Relaxed surfaces of ZrSi (Pnma)

Miller indices refer to the conventional cell with roughly a = 7.0 Å, b = 3.8 Å, c = 5.3 Å. A slab's termination, or an adsorbate's site, needn't be the most stable one. Unless it was free, the lattice is the bulk crystal's, which may come from another functional.

A (001) slab (8 Si and 8 Zr atoms), relaxed in RPBE:
16
Lattice="3.824 0 0 0 7.0562 0 0 0 24.3615" pbc="T T F"
Si 2.868 3.799 7.588
Zr 0.956 5.626 7.639
Si 2.868 0.274 8.665
Zr 0.956 2.32 8.837
Zr 2.868 4.803 10.221
Si 0.956 6.768 10.244
Si 0.956 3.232 11.44
Zr 2.868 1.254 11.469
Si 2.868 3.824 12.921
Zr 0.956 5.802 12.893
Si 2.868 0.289 14.117
Zr 0.956 2.253 14.14
Zr 2.868 4.736 15.525
Si 0.956 6.782 15.697
Zr 2.868 1.43 16.722
Si 0.956 3.257 16.774

A (001) slab with H added as an adsorbate (1 H, 16 Si and 16 Zr atoms), relaxed in RPBE with the first 20 atoms held:
33
Lattice="-7.648 0 0 -3.824 -7.0562 0 0 0 24.3615" pbc="T T F"
Si -8.604 -3.257 6.338
Si -4.78 -3.257 6.338
Zr -6.692 -1.43 6.389
Zr -2.868 -1.43 6.389
Si -8.604 -6.782 7.415
Si -4.78 -6.782 7.415
Zr -6.692 -4.736 7.587
Zr -2.868 -4.736 7.587
Zr -8.604 -2.253 8.971
Zr -4.78 -2.253 8.971
Si -6.692 -0.289 8.994
Si -2.868 -0.289 8.994
Zr -8.604 -5.802 10.219
Zr -4.78 -5.802 10.219
Si -6.692 -3.824 10.19
Si -2.868 -3.824 10.19
Zr -6.692 -1.254 11.643
Zr -2.868 -1.254 11.643
Si -8.604 -3.232 11.671
Si -4.78 -3.232 11.671
Si -8.619 -6.763 12.877
Si -4.765 -6.763 12.877
Zr -6.692 -4.817 12.893
Zr -2.868 -4.785 12.914
Zr -8.642 -2.321 14.28
Zr -4.742 -2.321 14.28
Si -2.868 -0.293 14.334
Si -6.692 -0.255 14.496
Si -6.692 -3.709 15.42
Zr -8.486 -5.658 15.556
Zr -4.898 -5.658 15.556
Si -2.868 -3.861 15.559
H -6.692 -5.988 16.637

A (001) slab with H added as an adsorbate (1 H, 16 Si and 16 Zr atoms), relaxed in RPBE with the first 20 atoms held:
33
Lattice="-7.648 0 0 -3.824 -7.0562 0 0 0 24.3615" pbc="T T F"
Si -8.604 -3.257 6.338
Si -4.78 -3.257 6.338
Zr -6.692 -1.43 6.389
Zr -2.868 -1.43 6.389
Si -8.604 -6.782 7.415
Si -4.78 -6.782 7.415
Zr -6.692 -4.736 7.587
Zr -2.868 -4.736 7.587
Zr -8.604 -2.253 8.971
Zr -4.78 -2.253 8.971
Si -6.692 -0.289 8.994
Si -2.868 -0.289 8.994
Zr -8.604 -5.802 10.219
Zr -4.78 -5.802 10.219
Si -6.692 -3.824 10.19
Si -2.868 -3.824 10.19
Zr -6.692 -1.254 11.643
Zr -2.868 -1.254 11.643
Si -8.604 -3.232 11.671
Si -4.78 -3.232 11.671
Si -8.595 -6.766 12.864
Si -4.789 -6.766 12.864
Zr -6.692 -4.794 12.903
Zr -2.868 -4.814 12.894
Zr -8.573 -2.311 14.275
Zr -4.81 -2.311 14.275
Si -6.692 -0.272 14.406
Si -2.868 -0.263 14.474
Si -2.868 -3.715 15.43
Zr -8.639 -5.625 15.492
Zr -4.745 -5.625 15.492
Si -6.692 -3.816 15.54
H -2.868 -5.173 16.512

A (001) slab with N added as an adsorbate (1 N, 16 Si and 16 Zr atoms), relaxed in RPBE with the first 20 atoms held:
33
Lattice="-7.648 0 0 -3.824 -7.0562 0 0 0 24.3615" pbc="T T F"
Si -8.604 -3.257 6.338
Si -4.78 -3.257 6.338
Zr -6.692 -1.43 6.389
Zr -2.868 -1.43 6.389
Si -8.604 -6.782 7.415
Si -4.78 -6.782 7.415
Zr -6.692 -4.736 7.587
Zr -2.868 -4.736 7.587
Zr -8.604 -2.253 8.971
Zr -4.78 -2.253 8.971
Si -6.692 -0.289 8.994
Si -2.868 -0.289 8.994
Zr -8.604 -5.802 10.219
Zr -4.78 -5.802 10.219
Si -6.692 -3.824 10.19
Si -2.868 -3.824 10.19
Zr -6.692 -1.254 11.643
Zr -2.868 -1.254 11.643
Si -8.604 -3.232 11.671
Si -4.78 -3.232 11.671
Si -8.621 -6.756 12.88
Si -4.762 -6.756 12.88
Zr -6.692 -4.788 12.888
Zr -2.868 -4.792 12.908
Zr -8.65 -2.323 14.282
Zr -4.734 -2.323 14.282
Si -2.868 -0.294 14.313
Si -6.692 -0.27 14.487
Zr -8.423 -5.608 15.597
Zr -4.961 -5.608 15.597
Si -2.868 -3.857 15.564
Si -6.692 -3.616 15.603
N -6.692 -5.083 16.673
